Relaxed structures from a DFT study of a Si dangling bond (backed by two Si and one O) near the interface of HfO2/SiO2 on Si(001)

They can include metastable forms and reference structures, such as a clean host or a free molecule. Learned potentials proposed many of the starting structures, and made any amorphous part.

A periodic cell (H3Hf33O130Si122, charge +1), relaxed in r2SCAN:
288
Lattice="10.8885 0 0 0 10.8885 0 1.0762 -0.3654 37.9438" pbc="T T T"
O 2.848 2.741 0.147
O 8.31 8.125 0.2
Si 9.458 9.276 0.245
Si 4.03 3.863 0.27
Si 1.584 1.744 0.402
Si 2 7.054 0.354
Si 4.098 9.398 0.403
Si 7.509 1.807 0.546
Si 7.195 6.978 0.48
Si 9.179 3.59 0.588
Si 0.238 8.153 1.525
Si 2.819 0.062 1.6
Si 5.671 2.787 1.636
Si 8.481 0.03 1.697
Si 3.025 5.472 1.705
Si 5.627 8.204 1.729
Si 0.094 2.775 1.843
Si 8.302 5.392 1.786
Si 4.266 1.387 2.961
Si 9.78 6.803 2.985
Si 1.522 9.538 2.983
Si 7.029 9.584 3.031
Si 6.919 4.11 3.145
Si 1.556 4.17 3.058
Si 4.335 6.814 3.115
Si 9.775 1.303 3.182
Si 5.622 0.036 4.372
Si 2.922 2.747 4.363
Si 8.339 2.712 4.429
Si 0.209 5.5 4.433
Si 2.905 8.199 4.374
Si 8.397 8.175 4.355
Si 5.637 5.475 4.521
Si 0.249 10.843 4.48
Si 1.597 1.381 5.775
Si 6.972 1.37 5.776
Si 4.243 4.089 5.793
Si 9.723 4.098 5.762
Si 7.05 6.844 5.791
Si 1.564 6.859 5.779
Si 9.726 9.506 5.786
Si 4.276 9.551 5.753
Si 2.941 0.028 7.149
Si 8.352 0.002 7.108
Si 0.201 2.734 7.119
Si 5.626 2.738 7.134
Si 2.904 5.479 7.13
Si 5.653 8.197 7.126
Si 8.382 5.454 7.152
Si 11.085 8.173 7.161
Si 4.299 1.388 8.518
Si 9.705 1.369 8.471
Si 1.544 4.122 8.48
Si 6.989 4.091 8.496
Si 4.291 6.818 8.49
Si 9.733 6.81 8.525
Si 1.56 9.548 8.501
Si 7.015 9.55 8.498
Si 11.042 -0.001 9.839
Si 2.933 2.796 9.828
Si 5.679 0.03 9.86
Si 8.333 2.709 9.852
Si 11.083 5.448 9.88
Si 5.643 5.452 9.87
Si 2.944 8.191 9.851
Si 8.359 8.175 9.868
Si 1.554 1.402 11.094
Si 9.673 4.087 11.2
Si 1.573 6.827 11.207
Si 6.988 6.827 11.238
Si 4.345 9.542 11.196
Si 7.007 1.36 11.284
Si 4.291 4.113 11.265
Si 9.69 9.535 11.256
Si 2.955 0.087 12.405
Si 11.024 2.662 12.469
Si 5.639 2.729 12.642
Si 8.317 5.429 12.603
Si 2.964 5.552 12.606
Si 5.67 8.194 12.639
Si 11.121 8.195 12.57
Si 8.306 -0.056 12.683
Si 1.585 4.043 13.745
Si 1.659 9.624 13.763
Si 4.265 1.306 13.933
Si 9.752 1.287 13.932
Si 9.688 6.913 13.944
Si 6.94 4.108 14.044
Si 4.245 6.943 14.06
Si 6.975 9.497 14.173
Si 10.715 5.054 14.8
Si 2.632 2.486 15.112
Si 0.535 0.181 15.188
Si 8.596 2.863 15.171
Si 3.263 8.785 15.242
Si 5.813 5.778 15.338
Si 5.076 10.415 15.268
Si 8.189 7.878 15.509
O 1.529 1.405 15.629
O 9.736 4.033 15.571
O 7.053 6.75 15.78
O 3.088 3.312 16.423
O 8.125 2.122 16.535
O 11.184 10.246 16.581
H 5.352 -0.032 16.664
O 5.056 5.459 16.738
O 2.473 8.653 16.698
O 8.898 8.126 16.963
Si 1.28 9.376 17.564
O 6.455 3.592 17.81
O 10.096 5.933 17.859
Si 7.822 2.743 18.012
Si 2.588 3.393 17.97
O 1.062 4.001 18.008
Si 5.295 4.676 18.131
Si 9.795 7.504 18.188
O 11.221 8.261 18.239
O 9.205 3.52 18.409
O 2.667 1.916 18.583
O 3.811 4.234 18.646
Si 10.496 4.521 18.597
O 1.974 10.284 18.697
O 7.392 1.588 19.023
O 5.955 5.58 19.291
Si 2.067 0.777 19.551
O 9.011 7.684 19.613
O 0.564 1.293 19.896
O 6.651 10.104 19.979
O 10.692 4.781 20.162
Si 7.516 0.575 20.271
O 9.119 0.294 20.39
Si 6.394 5.206 20.814
O 2.936 0.594 20.887
Si 10.37 1.054 21.051
O 7.84 4.545 21.059
Si 9.208 7.997 21.208
Hf 5.996 8.831 21.327
O 5.29 4.172 21.433
O 6.393 6.683 21.5
O 10.389 8.962 21.522
O 7.091 1.216 21.677
O 3.258 5.771 21.652
Hf 9.727 4.489 21.818
O 4.144 8.246 21.844
O 10.023 2.446 21.88
O 7.874 8.593 22.028
O 9.333 6.598 22.075
O 1.55 7.706 22.136
O 2.863 3.154 22.166
Si 3.894 4.382 22.194
O 10.992 0.287 22.336
Si 3.017 7.202 22.355
O 5.379 10.304 22.585
Hf 3.159 1.05 22.809
O 11.299 4.828 23.124
Hf 0.686 9.243 23.105
Hf 7.587 6.662 23.329
O 2.572 9.967 23.281
Hf 6.578 0.863 23.564
O 4.91 1.985 23.598
O 1.579 1.824 23.715
O 3.839 4.625 23.846
O 6.474 5.036 23.808
O 8.864 4.878 23.928
Hf 10.427 1.551 23.964
O 8.406 1.999 24.009
O 3.351 7.232 24.03
O 5.881 7.646 24.017
Hf 4.429 9.214 24.132
Hf 1.846 3.841 24.167
O 11.46 7.841 24.642
Hf 10.429 6.045 24.726
O 10.635 10.614 24.731
O 8.732 7.469 24.781
O 6.212 10.161 24.903
O 3.71 0.354 25.044
Hf 7.503 3.627 25.006
Hf 5.041 5.948 24.976
O 10.999 3.093 25.25
O 1.381 5.496 25.451
O 6.584 1.688 25.558
Hf 4.544 2.22 25.735
O 2.714 3.022 25.888
O 5.587 4.033 25.914
Hf 2.151 7.331 26.002
O 3.712 8.787 26.027
O 6.698 6.289 26.312
O 3.757 6.041 26.496
O 8.597 9.783 26.52
O 9.791 6.008 26.599
Hf 6.811 -0.237 26.771
O 1.451 0.79 26.843
Hf 8.296 7.601 26.781
Hf 10.515 10.434 26.786
O 7.994 3.773 26.898
O 1.274 9.131 26.859
Hf 3.011 10.487 26.902
O 9.919 1.469 27.024
Hf 0.933 2.728 27.154
O 4.687 0.892 27.348
O 6.495 8.82 27.558
Hf 6.505 4.928 27.883
O 9.969 7.956 28.014
O 1.936 6.912 28.059
O 7.264 1.143 28.196
O 10.386 3.927 28.197
O 2.24 3.799 28.311
Hf 8.872 2.508 28.374
O 4.904 3.666 28.428
Hf 3.371 5.483 28.483
O 8.02 6.186 28.538
Hf 9.952 5.867 28.746
O 5.218 6.393 28.839
O 2.765 9.732 28.858
O 10.615 10.346 28.868
Hf 0.829 8.525 28.971
Hf 5.593 1.89 29.204
O 0.918 1.879 29.34
O 7.293 3.485 29.397
Hf 5.759 8.333 29.388
O 5.402 10.491 29.652
O 3.723 1.518 29.893
O 11.064 6.95 30.108
Hf 2.349 2.98 30.196
O 9.273 1.895 30.268
O 2.901 5.123 30.37
O 7.373 8.208 30.369
Hf 3.598 10.372 30.514
Hf 10.893 0.502 30.58
O 9.531 4.68 30.735
O 4.395 8.48 30.885
O 0.919 9.375 30.878
O 5.845 2.515 31.234
Hf 7.922 3.259 31.389
O 1.936 0.873 31.6
O 1.049 3.704 31.647
Si 7.703 8.415 31.936
Si 10.57 4.519 31.952
O 3.496 3.394 32.064
O 7.066 4.939 32.074
Hf 11.157 7.881 32.131
O 9.165 7.856 32.201
O 9.874 0.102 32.27
O 2.388 7.226 32.253
O 7.453 9.965 32.305
Si 4.823 2.611 32.507
Hf 2.509 5.199 32.45
O 7.803 1.721 32.624
O 11.229 5.83 32.617
O 3.202 9.851 32.693
O 6.493 7.602 32.757
Si 8.4 0.258 32.913
O 4.25 1.13 32.884
O 4.715 5.956 32.939
Si 2.737 0.488 32.987
Hf 4.048 7.966 32.953
O 9.753 3.607 33.059
Si 6.365 5.949 33.088
O 5.431 3.326 33.843
O 11.189 8.727 33.927
O 1.915 0.789 34.31
O 2.424 5.208 34.415
O 8.254 0.077 34.538
O 7.172 5.845 34.506
Si 9.971 3.45 34.718
O 3.404 7.628 34.813
O 11.494 2.894 35.069
O 9.246 7.476 35.244
O 3.475 2.548 35.333
O 8.777 2.523 35.254
O 9.627 4.923 35.279
Si 1.943 1.968 35.433
Si 5.102 2.805 35.367
Si 2.43 6.463 35.43
Si 10.745 8.145 35.353
Si 7.801 1.253 35.546
O 6.188 1.58 35.521
Si 8.473 6.068 35.464
O 11.813 6.992 35.736
O 5.428 3.812 36.615
O 10.792 9.231 36.598
O 1.847 1.28 36.903
O 2.861 5.894 36.898
O 7.854 6 36.969
O 8.147 0.791 37.051
H 5.826 9.607 37.141
H 10.751 3.658 37.211
O 4.091 7.897 37.877

A periodic cell (H3Hf33O130Si122, charge +1), relaxed in HSE06:
288
Lattice="10.8885 0 0 0 10.8885 0 1.0762 -0.3654 37.9438" pbc="T T T"
O 2.85 2.727 0.179
O 8.313 8.117 0.234
Si 4.028 3.849 0.289
Si 9.459 9.266 0.263
Si 1.587 1.73 0.422
Si 2.001 7.054 0.367
Si 4.098 9.396 0.428
Si 7.195 6.974 0.498
Si 7.504 1.8 0.572
Si 9.17 3.576 0.622
Si 0.238 8.146 1.541
Si 2.819 0.056 1.623
Si 8.478 0.018 1.711
Si 5.667 2.78 1.658
Si 3.021 5.464 1.713
Si 5.626 8.196 1.746
Si 8.298 5.386 1.804
Si 0.094 2.762 1.858
Si 4.264 1.38 2.979
Si 9.779 6.796 2.995
Si 1.519 9.531 2.997
Si 7.028 9.575 3.044
Si 1.554 4.163 3.066
Si 4.332 6.803 3.124
Si 9.773 1.293 3.192
Si 6.915 4.104 3.159
Si 5.621 0.028 4.38
Si 2.919 2.743 4.371
Si 8.338 2.705 4.433
Si 0.206 5.492 4.438
Si 2.903 8.19 4.379
Si 8.396 8.167 4.362
Si 5.632 5.468 4.531
Si 0.246 10.835 4.489
Si 1.594 1.375 5.778
Si 6.97 1.364 5.779
Si 4.239 4.083 5.798
Si 9.721 4.091 5.763
Si 7.048 6.838 5.795
Si 1.561 6.851 5.78
Si 4.274 9.544 5.755
Si 9.723 9.499 5.791
Si 2.939 0.022 7.147
Si 8.35 -0.003 7.107
Si 5.624 2.732 7.133
Si 11.087 2.728 7.118
Si 8.38 5.447 7.15
Si 2.9 5.475 7.13
Si 5.651 8.191 7.125
Si 11.084 8.165 7.159
Si 4.297 1.381 8.514
Si 9.703 1.365 8.466
Si 1.542 4.117 8.475
Si 6.987 4.084 8.49
Si 4.288 6.813 8.484
Si 9.731 6.804 8.52
Si 1.559 9.541 8.494
Si 7.013 9.545 8.493
Si 11.041 -0.007 9.826
Si 8.33 2.703 9.843
Si 2.932 2.791 9.818
Si 2.943 8.188 9.842
Si 5.677 0.024 9.852
Si 5.641 5.447 9.857
Si 11.082 5.442 9.872
Si 8.357 8.17 9.857
Si 1.552 1.395 11.076
Si 9.671 4.082 11.186
Si 1.572 6.823 11.193
Si 6.984 6.822 11.22
Si 4.344 9.537 11.186
Si 9.689 9.531 11.241
Si 7.005 1.355 11.273
Si 4.29 4.109 11.251
Si 2.954 0.084 12.387
Si 11.023 2.654 12.447
Si 11.12 8.193 12.549
Si 5.636 2.726 12.626
Si 8.314 5.429 12.581
Si 2.968 5.552 12.586
Si 5.67 8.187 12.623
Si 8.305 -0.062 12.665
Si 1.592 4.034 13.709
Si 1.661 9.619 13.742
Si 4.262 1.303 13.914
Si 9.751 1.281 13.911
Si 9.679 6.916 13.916
Si 6.94 4.109 14.018
Si 4.247 6.938 14.046
Si 6.977 9.488 14.15
Si 10.703 5.041 14.732
Si 2.628 2.485 15.09
Si 8.592 2.862 15.142
Si 0.536 0.179 15.162
Si 3.268 8.785 15.216
Si 5.079 10.408 15.236
Si 5.819 5.773 15.321
O 9.735 4.032 15.523
Si 8.189 7.875 15.494
O 1.522 1.407 15.589
O 7.054 6.749 15.755
O 3.066 3.313 16.403
O 8.122 2.135 16.51
H 5.359 -0.045 16.633
O 11.196 10.251 16.557
O 5.076 5.442 16.722
O 2.485 8.665 16.675
O 8.9 8.119 16.946
Si 1.291 9.383 17.539
O 6.452 3.573 17.817
O 10.102 5.942 17.858
Si 7.829 2.74 17.992
Si 2.578 3.397 17.951
O 1.06 4.015 18.002
Si 5.298 4.665 18.119
Si 9.804 7.512 18.173
O 11.229 8.266 18.206
O 9.204 3.531 18.379
O 2.645 1.922 18.565
O 3.81 4.227 18.619
Si 10.493 4.527 18.588
O 1.976 10.288 18.678
O 7.425 1.573 18.997
O 5.95 5.565 19.284
Si 2.059 0.78 19.535
O 9.033 7.705 19.601
O 11.441 1.275 19.886
O 6.647 10.11 19.965
O 10.674 4.768 20.153
Si 7.515 0.575 20.259
O 9.112 0.288 20.405
Si 6.382 5.205 20.81
O 2.93 0.611 20.868
Si 10.368 1.049 21.05
O 7.823 4.548 21.069
Si 9.207 7.995 21.201
Hf 5.991 8.829 21.305
O 5.274 4.183 21.434
O 6.377 6.683 21.489
O 10.377 8.956 21.554
O 7.075 1.222 21.655
O 3.248 5.782 21.662
Hf 9.716 4.489 21.814
O 4.146 8.251 21.843
O 10.024 2.442 21.875
O 7.864 8.579 22.006
O 9.321 6.593 22.058
O 1.556 7.724 22.139
O 2.855 3.17 22.172
Si 3.885 4.396 22.199
O 10.996 0.29 22.333
Si 3.018 7.215 22.359
O 5.403 10.287 22.582
Hf 3.141 1.06 22.793
O 11.277 4.824 23.129
Hf 0.69 9.252 23.112
Hf 7.577 6.663 23.319
O 2.582 9.98 23.271
Hf 6.575 0.87 23.546
O 4.893 1.968 23.583
O 1.572 1.839 23.703
O 3.835 4.634 23.848
O 6.469 5.042 23.818
O 8.854 4.885 23.923
Hf 10.427 1.563 23.955
O 8.4 2.008 24.002
O 3.352 7.246 24.03
O 5.879 7.642 24.024
Hf 4.433 9.222 24.132
Hf 1.839 3.851 24.172
O 11.455 7.85 24.644
Hf 10.419 6.053 24.723
O 10.637 10.634 24.733
O 8.724 7.461 24.774
O 6.21 10.178 24.903
Hf 7.494 3.635 25.012
Hf 5.04 5.949 24.986
O 3.703 0.356 25.053
O 11.001 3.09 25.253
O 1.372 5.508 25.44
O 6.574 1.702 25.535
Hf 4.535 2.216 25.717
O 2.708 3.026 25.883
O 5.58 4.035 25.92
Hf 2.148 7.338 26.005
O 3.702 8.797 26.023
O 6.693 6.292 26.322
O 3.748 6.052 26.5
O 8.603 9.787 26.518
O 9.785 6.017 26.597
Hf 6.819 -0.228 26.767
Hf 8.298 7.602 26.781
Hf 10.521 10.45 26.788
O 1.452 0.795 26.854
O 7.98 3.777 26.906
O 1.274 9.14 26.866
Hf 3.011 10.491 26.911
O 9.924 1.479 27.04
Hf 0.93 2.731 27.16
O 4.686 0.911 27.343
O 6.506 8.837 27.566
Hf 6.506 4.939 27.894
O 9.97 7.951 28.016
O 1.932 6.917 28.058
O 7.256 1.159 28.187
O 10.381 3.934 28.2
O 2.239 3.801 28.315
Hf 8.867 2.518 28.381
O 4.907 3.691 28.454
Hf 3.371 5.487 28.487
O 8.022 6.194 28.539
Hf 9.954 5.878 28.744
O 5.211 6.413 28.841
O 2.767 9.735 28.868
O 10.618 10.346 28.866
Hf 0.828 8.53 28.973
Hf 5.59 1.899 29.206
O 0.916 1.887 29.357
O 7.293 3.488 29.409
Hf 5.765 8.35 29.395
O 5.396 10.5 29.645
O 3.725 1.526 29.9
O 11.06 6.957 30.109
Hf 2.35 2.989 30.203
O 9.262 1.888 30.267
O 2.89 5.124 30.371
O 7.372 8.229 30.383
Hf 3.601 10.384 30.522
Hf 10.888 0.503 30.581
O 9.54 4.662 30.763
O 4.41 8.502 30.899
O 0.905 9.376 30.879
O 5.853 2.507 31.247
Hf 7.925 3.259 31.4
O 1.938 0.866 31.606
O 1.064 3.705 31.666
Si 7.713 8.425 31.947
Si 10.584 4.512 31.975
O 3.512 3.408 32.059
O 7.072 4.935 32.099
Hf 11.161 7.881 32.138
O 9.173 7.865 32.2
O 9.879 0.111 32.276
O 2.402 7.232 32.26
O 7.466 9.969 32.327
Si 4.826 2.612 32.514
Hf 2.519 5.207 32.456
O 7.821 1.727 32.638
O 11.244 5.831 32.614
O 3.208 9.858 32.699
O 6.512 7.606 32.767
Si 8.413 0.265 32.928
O 4.242 1.137 32.885
Si 2.735 0.49 32.994
O 4.733 5.972 32.953
Hf 4.059 7.974 32.962
O 9.785 3.608 33.094
Si 6.381 5.957 33.104
O 5.422 3.316 33.858
O 11.184 8.718 33.938
O 1.917 0.794 34.317
O 2.438 5.226 34.419
O 7.186 5.854 34.521
O 8.268 0.082 34.552
Si 9.99 3.448 34.749
O 3.419 7.64 34.822
O 11.511 2.892 35.108
O 8.801 2.514 35.276
O 9.628 4.914 35.312
O 9.261 7.464 35.266
O 3.485 2.528 35.356
Si 5.108 2.791 35.381
Si 2.448 6.476 35.437
Si 10.754 8.141 35.369
O 6.205 1.579 35.526
Si 1.953 1.955 35.455
Si 8.481 6.065 35.486
Si 7.816 1.253 35.562
O 11.833 7.001 35.745
O 5.428 3.788 36.636
O 10.794 9.219 36.619
O 1.863 1.258 36.919
O 2.874 5.907 36.904
O 7.855 6.005 36.986
O 8.146 0.798 37.07
H 10.731 3.636 37.239
H 5.824 9.606 37.165
O 4.087 7.902 37.909

A periodic cell (H3Hf33O130Si122, net moment 1 μB), relaxed in HSE06:
288
Lattice="10.8885 0 0 0 10.8885 0 1.0762 -0.3654 37.9438" pbc="T T T"
O 2.855 2.719 0.162
O 8.318 8.109 0.216
Si 4.032 3.842 0.293
Si 9.463 9.26 0.266
Si 1.595 1.722 0.425
Si 2.005 7.049 0.373
Si 4.102 9.387 0.43
Si 7.2 6.97 0.5
Si 7.508 1.793 0.579
Si 9.173 3.568 0.624
Si 0.242 8.141 1.545
Si 2.825 0.048 1.625
Si 8.482 0.011 1.715
Si 5.67 2.774 1.662
Si 3.025 5.457 1.715
Si 5.631 8.19 1.748
Si 8.302 5.381 1.804
Si 0.1 2.755 1.857
Si 4.268 1.374 2.983
Si 9.782 6.79 2.997
Si 1.525 9.525 3.001
Si 7.032 9.568 3.048
Si 1.558 4.154 3.068
Si 4.338 6.796 3.127
Si 9.78 1.286 3.193
Si 6.921 4.099 3.162
Si 5.627 0.022 4.383
Si 2.924 2.736 4.375
Si 8.345 2.7 4.435
Si 0.21 5.484 4.437
Si 2.909 8.183 4.383
Si 8.401 8.162 4.367
Si 5.639 5.462 4.535
Si 0.252 10.83 4.494
Si 1.601 1.369 5.784
Si 6.976 1.359 5.779
Si 4.245 4.077 5.801
Si 9.727 4.086 5.769
Si 1.562 6.842 5.778
Si 7.054 6.832 5.801
Si 4.28 9.538 5.759
Si 9.729 9.493 5.794
Si 8.357 -0.006 7.109
Si 0.207 2.724 7.125
Si 5.632 2.726 7.134
Si 2.902 5.469 7.129
Si 5.656 8.187 7.131
Si 2.946 0.014 7.153
Si 8.387 5.444 7.157
Si 11.089 8.155 7.159
Si 4.307 1.377 8.517
Si 9.71 1.359 8.47
Si 1.552 4.113 8.483
Si 6.993 4.08 8.494
Si 4.287 6.806 8.483
Si 9.738 6.802 8.53
Si 1.564 9.528 8.493
Si 7.022 9.542 8.496
Si 11.049 -0.022 9.822
Si 8.345 2.707 9.847
Si 2.942 2.782 9.826
Si 2.945 8.177 9.847
Si 5.688 0.022 9.857
Si 5.637 5.443 9.852
Si 11.092 5.44 9.879
Si 8.36 8.169 9.867
Si 1.551 1.382 11.068
Si 9.68 4.085 11.195
Si 1.579 6.82 11.209
Si 6.979 6.811 11.212
Si 4.348 9.533 11.184
Si 7.02 1.356 11.274
Si 4.298 4.105 11.261
Si 9.699 9.528 11.254
Si 2.96 0.083 12.383
Si 11.057 2.663 12.437
Si 5.661 2.727 12.634
Si 2.956 5.521 12.601
Si 8.331 5.461 12.569
Si 5.675 8.182 12.617
Si 11.105 8.171 12.569
Si 8.322 -0.048 12.675
Si 1.526 4.056 13.725
Si 1.665 9.608 13.731
Si 4.271 1.307 13.908
Si 9.774 1.311 13.907
Si 9.725 6.823 13.926
Si 6.989 4.118 14.005
Si 4.251 6.924 14.036
Si 6.996 9.478 14.138
Si 0.555 0.188 15.145
Si 2.626 2.514 15.051
Si 10.896 5.172 15.069
Si 8.681 2.936 15.154
Si 3.279 8.779 15.201
Si 5.091 10.401 15.214
Si 5.847 5.771 15.299
Si 8.235 7.852 15.45
O 1.557 1.399 15.58
O 9.789 4.064 15.615
O 7.06 6.765 15.746
O 3.07 3.312 16.393
O 8.146 2.172 16.495
O 11.208 10.259 16.549
H 5.367 -0.055 16.614
O 5.114 5.42 16.709
O 2.501 8.671 16.672
O 8.909 8.104 16.936
Si 1.296 9.379 17.519
Si 2.59 3.393 17.933
O 6.469 3.558 17.872
O 10.077 5.934 17.933
Si 7.853 2.729 17.985
O 1.071 4 18.038
Si 5.31 4.657 18.108
Si 9.805 7.517 18.166
O 11.233 8.268 18.204
O 9.218 3.503 18.44
O 2.662 1.919 18.565
O 3.822 4.222 18.613
Si 10.504 4.511 18.605
O 1.973 10.278 18.68
O 7.459 1.534 18.972
O 5.942 5.571 19.286
Si 2.063 0.776 19.514
O 9.036 7.736 19.607
O 11.447 1.276 19.884
O 6.66 10.097 19.968
Si 7.528 0.567 20.248
O 10.699 4.745 20.18
O 9.12 0.272 20.437
Si 6.377 5.199 20.802
O 2.927 0.609 20.862
Si 10.384 1.044 21.049
O 7.818 4.549 21.086
Si 9.205 7.993 21.203
Hf 5.996 8.814 21.291
O 5.273 4.176 21.437
O 6.367 6.672 21.497
O 7.07 1.223 21.64
O 10.362 8.955 21.595
O 3.248 5.781 21.669
Hf 9.716 4.481 21.808
O 10.03 2.43 21.889
O 4.152 8.249 21.877
O 7.856 8.565 22.015
O 9.32 6.586 22.06
O 1.558 7.724 22.148
O 2.847 3.171 22.174
Si 3.883 4.391 22.197
O 11.03 0.292 22.332
Si 3.017 7.21 22.369
O 5.418 10.272 22.576
Hf 3.132 1.057 22.775
O 11.274 4.82 23.14
Hf 0.695 9.252 23.121
Hf 7.576 6.648 23.314
O 2.591 9.979 23.277
Hf 6.576 0.865 23.527
O 4.887 1.954 23.573
O 1.578 1.838 23.715
O 3.836 4.623 23.85
O 6.467 5.028 23.826
Hf 10.431 1.562 23.947
O 8.851 4.881 23.937
O 8.402 2.001 24.002
O 3.348 7.233 24.042
O 5.88 7.626 24.04
Hf 4.442 9.211 24.123
Hf 1.839 3.848 24.173
Hf 10.419 6.05 24.722
O 11.457 7.847 24.654
O 10.637 10.632 24.732
O 8.721 7.454 24.775
O 6.215 10.172 24.895
Hf 7.497 3.627 25.014
Hf 5.04 5.938 24.99
O 3.707 0.35 25.065
O 11.001 3.082 25.256
O 1.371 5.503 25.448
O 6.571 1.696 25.527
Hf 4.533 2.206 25.707
O 2.709 3.023 25.888
O 5.581 4.026 25.931
Hf 2.151 7.333 26.006
O 3.704 8.791 26.022
O 6.693 6.287 26.33
O 3.749 6.043 26.506
O 8.607 9.782 26.517
O 9.783 6.013 26.599
Hf 6.824 -0.229 26.755
Hf 8.299 7.595 26.777
Hf 10.525 10.444 26.786
O 1.455 0.789 26.857
O 7.981 3.77 26.91
O 1.278 9.136 26.869
Hf 3.017 10.486 26.909
O 9.927 1.472 27.044
Hf 0.933 2.726 27.158
O 4.688 0.914 27.347
O 6.504 8.84 27.564
Hf 6.507 4.933 27.897
O 9.973 7.947 28.016
O 1.936 6.914 28.062
O 7.257 1.155 28.182
O 10.383 3.929 28.2
O 2.238 3.799 28.318
Hf 8.869 2.513 28.381
O 4.906 3.695 28.469
Hf 3.374 5.483 28.491
O 8.024 6.188 28.543
Hf 9.956 5.874 28.742
O 5.213 6.413 28.845
O 2.771 9.729 28.872
O 10.62 10.341 28.867
Hf 0.83 8.525 28.973
Hf 5.591 1.894 29.204
O 0.918 1.882 29.36
O 7.295 3.48 29.411
Hf 5.765 8.351 29.392
O 5.399 10.501 29.65
O 3.725 1.523 29.899
O 11.062 6.951 30.108
Hf 2.352 2.986 30.203
O 9.264 1.881 30.267
O 2.89 5.12 30.374
O 7.373 8.229 30.379
Hf 3.603 10.381 30.524
Hf 10.889 0.498 30.581
O 9.542 4.654 30.764
O 4.413 8.5 30.899
O 0.904 9.37 30.88
O 5.853 2.502 31.247
Hf 7.926 3.252 31.4
O 1.94 0.859 31.606
O 1.066 3.698 31.668
Si 7.715 8.42 31.944
Si 10.585 4.505 31.976
O 3.514 3.402 32.06
O 7.073 4.93 32.096
Hf 11.163 7.875 32.139
O 9.175 7.858 32.194
O 9.881 0.106 32.276
O 2.403 7.225 32.259
O 7.469 9.963 32.328
Si 4.827 2.606 32.514
Hf 2.52 5.2 32.459
O 7.822 1.719 32.635
O 11.246 5.825 32.614
O 3.208 9.851 32.7
O 6.514 7.6 32.763
Si 8.415 0.259 32.93
O 4.243 1.129 32.879
Si 2.736 0.483 32.995
O 4.736 5.966 32.952
Hf 4.06 7.967 32.962
O 9.786 3.601 33.094
Si 6.384 5.951 33.103
O 5.425 3.309 33.857
O 11.182 8.715 33.936
O 1.917 0.788 34.316
O 2.444 5.222 34.419
O 7.189 5.849 34.517
O 8.269 0.078 34.552
Si 9.992 3.442 34.752
O 3.421 7.635 34.819
O 11.513 2.885 35.103
O 3.486 2.523 35.345
O 8.8 2.508 35.269
O 9.629 4.91 35.307
O 9.262 7.46 35.257
Si 5.11 2.786 35.384
Si 2.45 6.471 35.441
Si 10.754 8.138 35.369
O 6.205 1.571 35.521
Si 1.956 1.948 35.458
Si 8.482 6.061 35.488
Si 7.817 1.247 35.567
O 11.833 6.994 35.733
O 5.432 3.784 36.633
O 10.799 9.213 36.616
O 1.869 1.25 36.917
O 2.873 5.905 36.905
O 7.856 6.001 36.984
O 8.15 0.794 37.07
H 10.725 3.621 37.235
H 5.826 9.595 37.164
O 4.093 7.893 37.902
